Relaxed crystal structures

BaAg4Cd (P-6m2), relaxed in r2SCAN:
{"group": "P-6m2", "cell": {"a": 5.979, "c": 4.542}, "sites": [["Ba", "1a", 0, 0, 0], ["Ag", "1c", "1/3", "2/3", 0], ["Ag", "3k", 0.4981, 0.5019, 0.5], ["Cd", "1e", "2/3", "1/3", 0]]}

YCu4Cd (F-43m), relaxed in r2SCAN:
{"group": "F-43m", "cell": {"a": 7.155}, "sites": [["Y", "4a", 0, 0, 0], ["Cd", "4c", 0.25, 0.25, 0.25], ["Cu", "16e", 0.624, 0.624, 0.624]]}

YNi4Cd (F-43m), relaxed in r2SCAN:
{"group": "F-43m", "cell": {"a": 6.97}, "sites": [["Y", "4a", 0, 0, 0], ["Cd", "4c", 0.25, 0.25, 0.25], ["Ni", "16e", 0.6238, 0.6238, 0.6238]]}

YPt4Cd (F-43m), relaxed in r2SCAN:
{"group": "F-43m", "cell": {"a": 7.563}, "sites": [["Y", "4a", 0, 0, 0], ["Cd", "4c", 0.25, 0.25, 0.25], ["Pt", "16e", 0.6244, 0.6244, 0.6244]]}

YPt5 (F-43m), relaxed in r2SCAN:
{"group": "F-43m", "cell": {"a": 7.471}, "sites": [["Y", "4a", 0, 0, 0], ["Pt", "4c", 0.25, 0.25, 0.25], ["Pt", "16e", 0.6243, 0.6243, 0.6243]]}

LaPt4Cd (F-43m), relaxed in r2SCAN:
{"group": "F-43m", "cell": {"a": 7.673}, "sites": [["La", "4a", 0, 0, 0], ["Cd", "4c", 0.25, 0.25, 0.25], ["Pt", "16e", 0.6242, 0.6242, 0.6242]]}

CePt4Cd (F-43m), relaxed in r2SCAN:
{"group": "F-43m", "cell": {"a": 7.604}, "sites": [["Ce", "4a", 0, 0, 0], ["Cd", "4c", 0.25, 0.25, 0.25], ["Pt", "16e", 0.6243, 0.6243, 0.6243]]}

ScPt4Cd (F-43m), relaxed in r2SCAN:
{"group": "F-43m", "cell": {"a": 7.472}, "sites": [["Sc", "4a", 0, 0, 0], ["Cd", "4c", 0.25, 0.25, 0.25], ["Pt", "16e", 0.6247, 0.6247, 0.6247]]}

LaPt4Cd (Cmmm), relaxed in r2SCAN:
{"group": "Cmmm", "cell": {"a": 5.498, "b": 9.417, "c": 4.52}, "sites": [["La", "2a", 0, 0, 0], ["Cd", "2c", 0.5, 0, 0.5], ["Pt", "4i", 0, 0.3196, 0], ["Pt", "4f", 0.25, 0.25, 0.5]]}

LaPt4Cd (P63mc), relaxed in r2SCAN:
{"group": "P6_3mc", "cell": {"a": 5.446, "c": 8.85}, "sites": [["La", "2b", "1/3", "2/3", 0.0625], ["Cd", "2b", "1/3", "2/3", 0.4396], ["Pt", "2a", 0, 0, -0.0137], ["Pt", "6c", 0.8318, 0.1682, 0.2395]]}

YPt5 (P63mc), relaxed in r2SCAN:
{"group": "P6_3mc", "cell": {"a": 5.316, "c": 8.602}, "sites": [["Y", "2b", "1/3", "2/3", 0.0625], ["Pt", "2b", "1/3", "2/3", 0.4694], ["Pt", "2a", 0, 0, -0.0124], ["Pt", "6c", 0.8316, 0.1684, 0.243]]}

LaPt4Cd (P4/mmm), relaxed in r2SCAN:
{"group": "P4/mmm", "cell": {"a": 4.214, "c": 12.295}, "sites": [["La", "2g", 0, 0, 0.1712], ["Pt", "2h", 0.5, 0.5, 0.1727], ["Pt", "2f", 0, 0.5, 0], ["Pt", "4i", 0, 0.5, 0.3445], ["Cd", "1b", 0, 0, 0.5], ["Cd", "1d", 0.5, 0.5, 0.5]]}
